Relaxed crystal structures

In2B (P6/mmm), relaxed in r2SCAN:
{"group": "P6/mmm", "cell": {"a": 3.162, "c": 13.363}, "sites": [["In", "2e", 0, 0, 0.1539], ["In", "2e", 0, 0, 0.3844], ["B", "2c", "1/3", "2/3", 0]]}

In2B (Cmcm), relaxed in r2SCAN:
{"group": "Cmcm", "cell": {"a": 3.729, "b": 20.748, "c": 3.154}, "sites": [["In", "4c", 0, 0.4127, 0.25], ["In", "4c", 0, 0.196, 0.25], ["B", "4c", 0, -0.0051, 0.25]]}

In2B (C2/m), relaxed in r2SCAN:
{"group": "C2/m", "cell": {"a": 8.926, "b": 4.784, "c": 69.909, "beta": 91.35}, "sites": [["B", "4i", 0.2785, 0, 0.0486], ["B", "4i", 0.0645, 0, 0.0089], ["B", "8j", 0.3399, 0.1801, 0.0284], ["B", "8j", 0.0128, 0.1807, 0.0294], ["B", "4i", 0.0881, 0, 0.0499], ["B", "4i", 0.2657, 0, 0.0077], ["B", "8j", 0.1722, 0.2975, 0.0159], ["B", "8j", 0.1812, 0.3124, 0.0414], ["In", "4i", 0.4791, 0, 0.0692], ["In", "4i", 0.1092, 0, 0.0865], ["In", "4i", 0.7762, 0, 0.1036], ["In", "4i", 0.4784, 0, 0.1245], ["In", "4i", 0.1719, 0, 0.142], ["In", "4i", 0.8554, 0, 0.1606], ["In", "4i", 0.5363, 0, 0.1788], ["In", "4i", 0.2168, 0, 0.1968], ["In", "4i", 0.9011, 0, 0.2153], ["In", "4i", 0.5876, 0, 0.2343], ["In", "4i", 0.2721, 0, 0.2521], ["In", "4i", -0.0446, 0, 0.2701], ["In", "4i", 0.638, 0, 0.2889], ["In", "4i", 0.3208, 0, 0.3069], ["In", "4i", 0.0049, 0, 0.3256], ["In", "4i", 0.6894, 0, 0.3441], ["In", "4i", 0.3734, 0, 0.3623], ["In", "4i", 0.0567, 0, 0.3805], ["In", "4i", 0.7398, 0, 0.399], ["In", "4i", 0.4235, 0, 0.4174], ["In", "4i", 0.1074, 0, 0.436], ["In", "4i", 0.7908, 0, 0.4541], ["In", "4i", 0.4746, 0, 0.4725], ["In", "4i", 0.1583, 0, 0.4908]]}

In2B (P21/m), relaxed in r2SCAN:
{"group": "P2_1/m", "cell": {"a": 5.027, "b": 4.773, "c": 61.145, "beta": 89.56}, "sites": [["B", "2e", 0.5927, 0.25, 0.0283], ["B", "2e", 0.9213, 0.25, 0.0301], ["B", "4f", 0.4052, 0.4276, 0.0479], ["B", "4f", 0.0945, 0.428, 0.0096], ["B", "2e", 0.3986, 0.25, 0.0037], ["B", "2e", 0.1126, 0.25, 0.0539], ["B", "4f", 0.1055, 0.5635, 0.037], ["B", "4f", 0.4017, 0.5491, 0.0202], ["In", "2e", 0.6231, 0.75, 0.0698], ["In", "2e", -0.0918, 0.25, 0.0875], ["In", "2e", 0.0171, 0.75, 0.1175], ["In", "2e", 0.438, 0.25, 0.1183], ["In", "2e", 0.0208, 0.25, 0.1565], ["In", "2e", 0.5607, 0.75, 0.153], ["In", "2e", 0.0742, 0.75, 0.1909], ["In", "2e", 0.5316, 0.25, 0.1911], ["In", "2e", 0.0141, 0.25, 0.2273], ["In", "2e", 0.5477, 0.75, 0.2276], ["In", "2e", 0.0426, 0.75, 0.2636], ["In", "2e", 0.518, 0.25, 0.2636], ["In", "2e", 0.022, 0.25, 0.2997], ["In", "2e", 0.5434, 0.75, 0.3], ["In", "2e", 0.0285, 0.75, 0.3362], ["In", "2e", 0.5104, 0.25, 0.3362], ["In", "2e", 0.0053, 0.25, 0.3724], ["In", "2e", 0.5212, 0.75, 0.3726], ["In", "2e", 0.0218, 0.75, 0.4089], ["In", "2e", 0.5078, 0.25, 0.409], ["In", "2e", -0.0028, 0.25, 0.4453], ["In", "2e", 0.5101, 0.75, 0.4454], ["In", "2e", 0.0047, 0.75, 0.4818], ["In", "2e", 0.4924, 0.25, 0.4818]]}

In2B (R-3m), relaxed in r2SCAN:
{"group": "R-3m", "cell": {"a": 4.862, "c": 221.941}, "sites": [["B", "18h", 0.4518, 0.5482, 0.0033], ["B", "18h", 0.5302, 0.4698, 0.0108], ["B", "18h", 0.1367, 0.8633, 0.008], ["B", "18h", 0.2148, 0.7852, 0.0155], ["In", "6c", 0, 0, 0.0224], ["In", "6c", 0, 0, 0.0416], ["In", "6c", 0, 0, 0.0595], ["In", "6c", 0, 0, 0.078], ["In", "6c", 0, 0, 0.0964], ["In", "6c", 0, 0, 0.1145], ["In", "6c", 0, 0, 0.1331], ["In", "6c", 0, 0, 0.1513], ["In", "6c", 0, 0, 0.3611], ["In", "6c", 0, 0, 0.3802], ["In", "6c", 0, 0, 0.399], ["In", "6c", 0, 0, 0.4173], ["In", "6c", 0, 0, 0.4358], ["In", "6c", 0, 0, 0.4541], ["In", "6c", 0, 0, 0.4724], ["In", "6c", 0, 0, 0.4909], ["In", "6c", 0, 0, 0.7019], ["In", "6c", 0, 0, 0.72], ["In", "6c", 0, 0, 0.7385], ["In", "6c", 0, 0, 0.7567], ["In", "6c", 0, 0, 0.7752], ["In", "6c", 0, 0, 0.7936], ["In", "6c", 0, 0, 0.8119], ["In", "6c", 0, 0, 0.8303]]}

In2B (Immm), relaxed in r2SCAN:
{"group": "Immm", "cell": {"a": 3.02, "b": 5.076, "c": 40.005}, "sites": [["B", "4g", 0, 0.33, 0], ["B", "4h", 0, 0.3364, 0.5], ["B", "2c", 0.5, 0.5, 0], ["In", "4i", 0, 0, 0.062], ["In", "4i", 0, 0, 0.3968], ["In", "4i", 0, 0, 0.1471], ["In", "4i", 0, 0, 0.313], ["In", "4i", 0, 0, 0.229]]}

In2B (C2), relaxed in r2SCAN:
{"group": "C2", "cell": {"a": 8.854, "b": 4.805, "c": 70.793, "beta": 91.08}, "sites": [["B", "4c", 0.2781, 0, 0.0479], ["B", "4c", 0.0644, -0.0012, 0.0088], ["B", "4c", 0.339, 0.1779, 0.028], ["B", "4c", 0.34, 0.8192, 0.0281], ["B", "4c", 0.0121, 0.1786, 0.0291], ["B", "4c", 0.0123, 0.8183, 0.0289], ["B", "4c", 0.0867, -0.0039, 0.0492], ["B", "4c", 0.2665, -0.0022, 0.0076], ["B", "4c", 0.1718, 0.2946, 0.0157], ["B", "4c", 0.1724, 0.7014, 0.0158], ["B", "4c", 0.1793, 0.3113, 0.0408], ["B", "4c", 0.1814, 0.6858, 0.0409], ["In", "4c", 0.4701, 0.0837, 0.0686], ["In", "4c", 0.0946, 0.0788, 0.0857], ["In", "4c", 0.7634, 0.0706, 0.1001], ["In", "4c", 0.5288, 0.3271, 0.1275], ["In", "4c", 0.208, 0.3174, 0.1417], ["In", "4c", 0.8886, 0.3035, 0.1605], ["In", "4c", 0.5734, 0.2785, 0.1797], ["In", "4c", 0.2532, 0.28, 0.1971], ["In", "4c", 0.9336, 0.2923, 0.2155], ["In", "4c", 0.6158, 0.2988, 0.2342], ["In", "4c", 0.2974, 0.294, 0.2523], ["In", "4c", 0.9793, 0.2883, 0.2705], ["In", "4c", 0.661, 0.2892, 0.2889], ["In", "4c", 0.3418, 0.2928, 0.3074], ["In", "4c", 0.0234, 0.2949, 0.3258], ["In", "4c", 0.7059, 0.2935, 0.3441], ["In", "4c", 0.3882, 0.2915, 0.3623], ["In", "4c", 0.0698, 0.2909, 0.3808], ["In", "4c", 0.7512, 0.2919, 0.399], ["In", "4c", 0.4324, 0.2932, 0.4176], ["In", "4c", 0.1142, 0.2927, 0.4359], ["In", "4c", 0.7962, 0.2918, 0.4541], ["In", "4c", 0.4782, 0.2918, 0.4725], ["In", "4c", 0.1594, 0.2925, 0.4907]]}

In2B (P21/m), relaxed in r2SCAN:
{"group": "P2_1/m", "cell": {"a": 5.124, "b": 4.684, "c": 66.528, "beta": 89.47}, "sites": [["B", "2e", 0.5956, 0.25, 0.0262], ["B", "2e", 0.9217, 0.25, 0.0279], ["B", "4f", 0.4145, 0.4422, 0.0445], ["B", "4f", 0.0954, 0.4297, 0.0088], ["B", "2e", 0.3975, 0.25, 0.0032], ["B", "2e", 0.1213, 0.25, 0.0493], ["B", "4f", 0.1092, 0.5641, 0.034], ["B", "4f", 0.401, 0.5487, 0.0184], ["B", "2e", 0.4909, 0.75, 0.0564], ["In", "2e", 0.5625, 0.75, 0.0904], ["In", "2e", -0.0268, 0.25, 0.0822], ["In", "2e", 0.0625, 0.75, 0.116], ["In", "2e", 0.5073, 0.25, 0.1192], ["In", "2e", 0.063, 0.25, 0.1512], ["In", "2e", 0.6239, 0.75, 0.1508], ["In", "2e", 0.134, 0.75, 0.1842], ["In", "2e", 0.5877, 0.25, 0.1851], ["In", "2e", 0.0934, 0.25, 0.218], ["In", "2e", 0.6375, 0.75, 0.2175], ["In", "2e", 0.1364, 0.75, 0.2506], ["In", "2e", 0.5997, 0.25, 0.2505], ["In", "2e", 0.094, 0.25, 0.284], ["In", "2e", 0.6291, 0.75, 0.284], ["In", "2e", 0.1114, 0.75, 0.3173], ["In", "2e", 0.5796, 0.25, 0.317], ["In", "2e", 0.0669, 0.25, 0.3501], ["In", "2e", 0.5961, 0.75, 0.3502], ["In", "2e", 0.0808, 0.75, 0.3836], ["In", "2e", 0.5529, 0.25, 0.3834], ["In", "2e", 0.0338, 0.25, 0.4167], ["In", "2e", 0.5605, 0.75, 0.4169], ["In", "2e", 0.0398, 0.75, 0.4501], ["In", "2e", 0.5146, 0.25, 0.4499], ["In", "2e", -0.0038, 0.25, 0.4833], ["In", "2e", 0.5206, 0.75, 0.4834]]}

In2B (C2), relaxed in r2SCAN:
{"group": "C2", "cell": {"a": 8.964, "b": 4.848, "c": 72.012, "beta": 94.22}, "sites": [["B", "4c", 0.2977, 0, 0.0471], ["B", "4c", 0.0684, 0.9985, 0.0086], ["B", "4c", 0.351, 0.1774, 0.0275], ["B", "4c", 0.3521, 0.8194, 0.0276], ["B", "4c", 0.0245, 0.1785, 0.0286], ["B", "4c", 0.0246, 0.8183, 0.0285], ["B", "4c", 0.1088, 0.9962, 0.0484], ["B", "4c", 0.269, 0.9974, 0.0074], ["B", "4c", 0.1787, 0.2929, 0.0154], ["B", "4c", 0.1793, 0.7028, 0.0155], ["B", "4c", 0.197, 0.3112, 0.0401], ["B", "4c", 0.1989, 0.6858, 0.0402], ["In", "4c", 0.4954, 0.0794, 0.0677], ["In", "4c", 0.129, 0.075, 0.0838], ["In", "4c", 0.8006, 0.0723, 0.0972], ["In", "4c", 0.5793, 0.4139, 0.1249], ["In", "4c", 0.2583, 0.4102, 0.1377], ["In", "4c", 0.9387, 0.4168, 0.1517], ["In", "4c", 0.7377, 0, 0.1796], ["In", "4c", 0.418, 0.0028, 0.1935], ["In", "4c", 0.0994, 0.0002, 0.2067], ["In", "4c", 0.8925, 0.4328, 0.2356], ["In", "4c", 0.5718, 0.4314, 0.249], ["In", "4c", 0.2526, 0.4329, 0.2624], ["In", "4c", 1.0454, -0.0059, 0.2911], ["In", "4c", 0.7253, -0.0048, 0.3048], ["In", "4c", 0.4052, -0.0058, 0.3181], ["In", "4c", 0.1936, 0.4524, 0.347], ["In", "4c", 0.8736, 0.4518, 0.3605], ["In", "4c", 0.5538, 0.4525, 0.3739], ["In", "4c", 0.3435, -0.0183, 0.4028], ["In", "4c", 1.0236, -0.0183, 0.4163], ["In", "4c", 0.7038, -0.0186, 0.4297], ["In", "4c", 0.4936, 0.4722, 0.4587], ["In", "4c", 0.1737, 0.4723, 0.4721], ["In", "4c", 0.854, 0.4725, 0.4855]]}

In2B (C2), relaxed in r2SCAN:
{"group": "C2", "cell": {"a": 8.924, "b": 4.86, "c": 72.859, "beta": 99.21}, "sites": [["B", "4c", 0.3328, 0, 0.0471], ["B", "4c", 0.0746, 1.0001, 0.0086], ["B", "4c", 0.3718, 0.1788, 0.0275], ["B", "4c", 0.3717, 0.8215, 0.0275], ["B", "4c", 0.0454, 0.1794, 0.0285], ["B", "4c", 0.0454, 0.821, 0.0286], ["B", "4c", 0.1444, 1.0005, 0.0486], ["B", "4c", 0.2748, 1.0003, 0.0073], ["B", "4c", 0.1902, 0.2948, 0.0154], ["B", "4c", 0.1901, 0.7056, 0.0154], ["B", "4c", 0.2274, 0.3109, 0.0401], ["B", "4c", 0.2272, 0.6894, 0.0401], ["In", "4c", 0.5544, -0.0081, 0.0663], ["In", "4c", 0.1567, -0.0071, 0.0843], ["In", "4c", 0.8575, -0.0046, 0.096], ["In", "4c", 0.812, 0.5011, 0.125], ["In", "4c", 0.5049, 0.5027, 0.1366], ["In", "4c", 0.2041, 0.5016, 0.1565], ["In", "4c", 0.5771, 0.5, 0.1791], ["In", "4c", 0.4096, -0.0005, 0.188], ["In", "4c", 0.3022, -0.0035, 0.227], ["In", "4c", 0.9682, -0.0027, 0.2177], ["In", "4c", 0.6595, -0.0022, 0.2484], ["In", "4c", 0.3592, 0.0011, 0.2702], ["In", "4c", 1.0495, 0.0015, 0.2793], ["In", "4c", 0.774, 0.5041, 0.3174], ["In", "4c", 0.5884, 0.0063, 0.308], ["In", "4c", 0.0529, 0.3411, 0.3478], ["In", "4c", 0.7404, 0.3392, 0.359], ["In", "4c", 0.4345, 0.3449, 0.3743], ["In", "4c", 0.2641, 0.9066, 0.4018], ["In", "4c", -0.0444, 0.9102, 0.4163], ["In", "4c", 0.6451, 0.9079, 0.4295], ["In", "4c", 0.4616, 0.3722, 0.4585], ["In", "4c", 0.1506, 0.3721, 0.4718], ["In", "4c", 0.8404, 0.3723, 0.4857]]}

In2B (P21/m), relaxed in r2SCAN:
{"group": "P2_1/m", "cell": {"a": 5.097, "b": 4.812, "c": 64.632, "beta": 81.51}, "sites": [["B", "2e", 0.5445, 0.25, 0.027], ["B", "2e", 0.8702, 0.25, 0.0287], ["B", "4f", 0.3227, 0.4264, 0.0456], ["B", "4f", 0.0789, 0.4272, 0.0091], ["B", "2e", 0.3914, 0.25, 0.0034], ["B", "2e", 0.0217, 0.25, 0.0515], ["B", "4f", 0.0448, 0.563, 0.0353], ["B", "4f", 0.3659, 0.5476, 0.0192], ["In", "2e", 0.5055, 0.75, 0.0661], ["In", "2e", 0.7545, 0.25, 0.0834], ["In", "2e", 0.7885, 0.75, 0.1121], ["In", "2e", 0.2214, 0.25, 0.1111], ["In", "2e", 0.2579, 0.75, 0.1398], ["In", "2e", 0.7199, 0.75, 0.166], ["In", "2e", 0.2779, 0.25, 0.168], ["In", "2e", 0.741, 0.25, 0.195], ["In", "2e", 0.7813, 0.75, 0.2236], ["In", "2e", 0.2049, 0.25, 0.2213], ["In", "2e", 0.2458, 0.75, 0.2501], ["In", "2e", 0.7076, 0.75, 0.2768], ["In", "2e", 0.278, 0.25, 0.279], ["In", "2e", 0.7404, 0.25, 0.3056], ["In", "2e", 0.7833, 0.75, 0.3346], ["In", "2e", 0.2043, 0.25, 0.3322], ["In", "2e", 0.2464, 0.75, 0.3612], ["In", "2e", 0.7092, 0.75, 0.3878], ["In", "2e", 0.2829, 0.25, 0.3901], ["In", "2e", 0.7452, 0.25, 0.4167], ["In", "2e", 0.7852, 0.75, 0.4456], ["In", "2e", 0.208, 0.25, 0.4433], ["In", "2e", 0.2484, 0.75, 0.4722], ["In", "2e", 0.2886, 0.25, 0.5011]]}

In2B (C2), relaxed in PBEsol:
{"group": "C2", "cell": {"a": 9.152, "b": 4.847, "c": 63.482, "beta": 97.06}, "sites": [["B", "4c", 0.364, -0.0063, 0.0457], ["B", "4c", -0.0561, 1.1799, 0.0096], ["B", "4c", 0.3672, 0.3661, 0.0454], ["B", "4c", 0.1918, 0.8598, 0.0314], ["B", "4c", 0.0198, 0.3617, 0.0321], ["B", "4c", 0.0203, 0.9985, 0.0323], ["B", "4c", -0.0331, 1.1835, 0.0546], ["B", "4c", 0.3443, 0.9765, 0.0174], ["B", "4c", 0.3454, 0.3844, 0.0172], ["B", "4c", 0.244, 0.6807, 0.0082], ["B", "4c", 0.1932, 0.5, 0.0311], ["B", "4c", 0.2787, 0.6776, 0.0535], ["In", "4c", 0.6266, 0.0265, 0.0774], ["In", "4c", -0.0147, 0.0318, 0.0934], ["In", "4c", 0.8268, 0.5297, 0.1114], ["In", "4c", 0.4914, 0.513, 0.1476], ["In", "4c", 0.1581, 0.5154, 0.1305], ["In", "4c", 0.8251, 0.515, 0.1654], ["In", "4c", 0.6598, 0.0193, 0.1846], ["In", "4c", 0.3287, 0.019, 0.22], ["In", "4c", -0.006, 0.0193, 0.2014], ["In", "4c", 0.831, 0.5187, 0.2743], ["In", "4c", 0.4973, 0.5201, 0.2561], ["In", "4c", 0.1624, 0.5203, 0.2381], ["In", "4c", -0.0018, 1.0204, 0.3103], ["In", "4c", 0.6644, 1.019, 0.2924], ["In", "4c", 0.3321, 1.021, 0.3284], ["In", "4c", 0.1663, 0.5206, 0.3465], ["In", "4c", 0.8338, 0.519, 0.3827], ["In", "4c", 0.5002, 0.5196, 0.3645], ["In", "4c", 0.3332, 1.0198, 0.4368], ["In", "4c", 0.0003, 1.0196, 0.4188], ["In", "4c", 0.6673, 1.0192, 0.4008], ["In", "4c", 0.4997, 0.5186, 0.4728], ["In", "4c", 0.1664, 0.5194, 0.4548], ["In", "4c", 0.8333, 0.5187, 0.491]]}

In2B (P21/m), relaxed in PBEsol:
{"group": "P2_1/m", "cell": {"a": 4.998, "b": 4.756, "c": 60.177, "beta": 90.44}, "sites": [["B", "2e", 0.5989, 0.25, 0.0286], ["B", "2e", 0.9286, 0.25, 0.0305], ["B", "4f", 0.417, 0.4285, 0.0485], ["B", "4f", 0.0975, 0.4287, 0.0097], ["B", "2e", 0.4007, 0.25, 0.0035], ["B", "2e", 0.1243, 0.25, 0.0546], ["B", "4f", 0.1129, 0.5634, 0.0376], ["B", "4f", 0.4074, 0.5501, 0.0205], ["In", "2e", 0.6375, 0.75, 0.0708], ["In", "2e", 0.9309, 0.25, 0.0885], ["In", "2e", -0.0377, 0.75, 0.1197], ["In", "2e", 0.4403, 0.25, 0.1191], ["In", "2e", -0.0474, 0.25, 0.1561], ["In", "2e", 0.4697, 0.75, 0.1545], ["In", "2e", -0.0298, 0.75, 0.1918], ["In", "2e", 0.4597, 0.25, 0.1918], ["In", "2e", -0.0365, 0.25, 0.228], ["In", "2e", 0.4715, 0.75, 0.2283], ["In", "2e", -0.0256, 0.75, 0.2642], ["In", "2e", 0.4717, 0.25, 0.264], ["In", "2e", -0.0232, 0.25, 0.3003], ["In", "2e", 0.4802, 0.75, 0.3005], ["In", "2e", -0.0176, 0.75, 0.3367], ["In", "2e", 0.4803, 0.25, 0.3367], ["In", "2e", -0.0153, 0.25, 0.3728], ["In", "2e", 0.4859, 0.75, 0.3729], ["In", "2e", -0.009, 0.75, 0.4091], ["In", "2e", 0.4898, 0.25, 0.4092], ["In", "2e", 0.9927, 0.25, 0.4455], ["In", "2e", 0.4935, 0.75, 0.4455], ["In", "2e", -0.0024, 0.75, 0.4818], ["In", "2e", 0.4977, 0.25, 0.4819]]}

In2B (P21/c), relaxed in r2SCAN:
{"group": "P2_1/c", "cell": {"a": 34.792, "b": 8.875, "c": 4.869, "beta": 88.51}, "sites": [["In", "4e", 0.0204, 0.1505, 0.4146], ["In", "4e", 0.0585, 0.6464, 0.7424], ["In", "4e", 0.0873, 0.0904, 0.8151], ["In", "4e", 0.1408, 0.6575, 0.0225], ["In", "4e", 0.1538, 0.1358, 0.2143], ["In", "4e", 0.2097, 0.0665, 0.7234], ["In", "4e", 0.2269, 0.6444, 0.7045], ["In", "4e", 0.2771, 0.1532, 0.3558], ["In", "4e", 0.3137, 0.6293, 0.5195], ["In", "4e", 0.352, 0.0234, 0.5328], ["In", "4e", 0.3918, 0.153, 1.0176], ["In", "4e", 0.4194, 0.6624, 0.9846], ["B", "4e", 0.4555, 0.0794, 1.0079], ["B", "4e", 0.4627, 0.6149, 0.5084], ["B", "4e", 0.4745, 0.5106, 0.2009], ["B", "4e", 0.475, 0.5096, 0.808], ["B", "4e", 0.4941, 0.1636, 0.8223], ["B", "4e", 0.4942, 0.1645, 0.1783]]}

In2B (P-1), no spin, relaxed in r2SCAN:
{"group": "P-1", "cell": {"a": 4.954, "b": 5.091, "c": 70.481, "alpha": 89.84, "beta": 89.21, "gamma": 119.32}, "sites": [["B", "2i", 0.2606, 0.5358, 0.0479], ["B", "2i", 0.0618, 0.1262, 0.0087], ["B", "2i", 0.5064, 0.6688, 0.0279], ["B", "2i", 0.1536, 0.6708, 0.028], ["B", "2i", 0.1785, 0.0123, 0.0291], ["B", "2i", 0.823, 0.013, 0.029], ["B", "2i", 0.0639, 0.1528, 0.0494], ["B", "2i", 0.2644, 0.5325, 0.0073], ["B", "2i", 0.4571, 0.3395, 0.0156], ["B", "2i", 0.8764, 0.3398, 0.0156], ["B", "2i", 0.4742, 0.3433, 0.0407], ["B", "2i", 0.8551, 0.3459, 0.0407], ["In", "2i", 0.5107, 0.9204, 0.0682], ["In", "2i", 0.1119, 0.1295, 0.0852], ["In", "2i", 0.7712, 0.4463, 0.0992], ["In", "2i", 0.8098, 0.9433, 0.1261], ["In", "2i", 0.4366, 0.2448, 0.1374], ["In", "2i", 0.3925, 0.7161, 0.1621], ["In", "2i", 0.7664, 0.3954, 0.1747], ["In", "2i", 0.7706, 0.8946, 0.1986], ["In", "2i", 0.3902, 0.2074, 0.2116], ["In", "2i", 0.3925, 0.707, 0.2357], ["In", "2i", 0.7624, 0.3855, 0.2482], ["In", "2i", 0.7506, 0.8786, 0.2725], ["In", "2i", 0.3746, 0.1963, 0.2849], ["In", "2i", 0.3668, 0.6916, 0.3094], ["In", "2i", 0.7358, 0.3692, 0.3218], ["In", "2i", 0.731, 0.866, 0.3462], ["In", "2i", 0.3543, 0.1841, 0.3587], ["In", "2i", 0.3461, 0.6795, 0.3831], ["In", "2i", 0.7157, 0.3571, 0.3956], ["In", "2i", 0.7094, 0.8534, 0.42], ["In", "2i", 0.3327, 0.1715, 0.4325], ["In", "2i", 0.3257, 0.6673, 0.4569], ["In", "2i", 0.6952, 0.3449, 0.4694], ["In", "2i", 0.6883, 0.8408, 0.4938]]}

In2B (P-1), relaxed in PBEsol:
{"group": "P-1", "cell": {"a": 4.917, "b": 5.075, "c": 69.565, "alpha": 89.68, "beta": 89.33, "gamma": 119.18}, "sites": [["B", "2i", 0.2614, 0.5339, 0.0483], ["B", "2i", 0.0627, 0.1272, 0.0088], ["B", "2i", 0.5074, 0.6671, 0.0282], ["B", "2i", 0.1531, 0.6695, 0.0282], ["B", "2i", 0.1804, 0.0122, 0.0294], ["B", "2i", 0.8231, 0.0129, 0.0292], ["B", "2i", 0.0645, 0.1503, 0.0498], ["B", "2i", 0.2646, 0.5325, 0.0073], ["B", "2i", 0.4601, 0.339, 0.0157], ["B", "2i", 0.8742, 0.3397, 0.0157], ["B", "2i", 0.4762, 0.3414, 0.0411], ["B", "2i", 0.8547, 0.345, 0.0413], ["In", "2i", 0.5322, 0.9061, 0.0694], ["In", "2i", 0.1481, 0.1495, 0.0854], ["In", "2i", 0.8047, 0.4682, 0.0993], ["In", "2i", 0.7838, 0.9447, 0.1256], ["In", "2i", 0.4171, 0.2561, 0.1364], ["In", "2i", 0.3719, 0.7245, 0.1618], ["In", "2i", 0.7433, 0.3957, 0.174], ["In", "2i", 0.7619, 0.9008, 0.1981], ["In", "2i", 0.3807, 0.2177, 0.2113], ["In", "2i", 0.3872, 0.7182, 0.2354], ["In", "2i", 0.7573, 0.3912, 0.2479], ["In", "2i", 0.7433, 0.8821, 0.2724], ["In", "2i", 0.3681, 0.2042, 0.2846], ["In", "2i", 0.3611, 0.699, 0.3093], ["In", "2i", 0.73, 0.3714, 0.3215], ["In", "2i", 0.7271, 0.8681, 0.3461], ["In", "2i", 0.3509, 0.1905, 0.3585], ["In", "2i", 0.3434, 0.6852, 0.3831], ["In", "2i", 0.713, 0.3577, 0.3955], ["In", "2i", 0.7074, 0.8533, 0.42], ["In", "2i", 0.3312, 0.1758, 0.4324], ["In", "2i", 0.3244, 0.6707, 0.4569], ["In", "2i", 0.694, 0.3433, 0.4693], ["In", "2i", 0.6881, 0.8387, 0.4938]]}
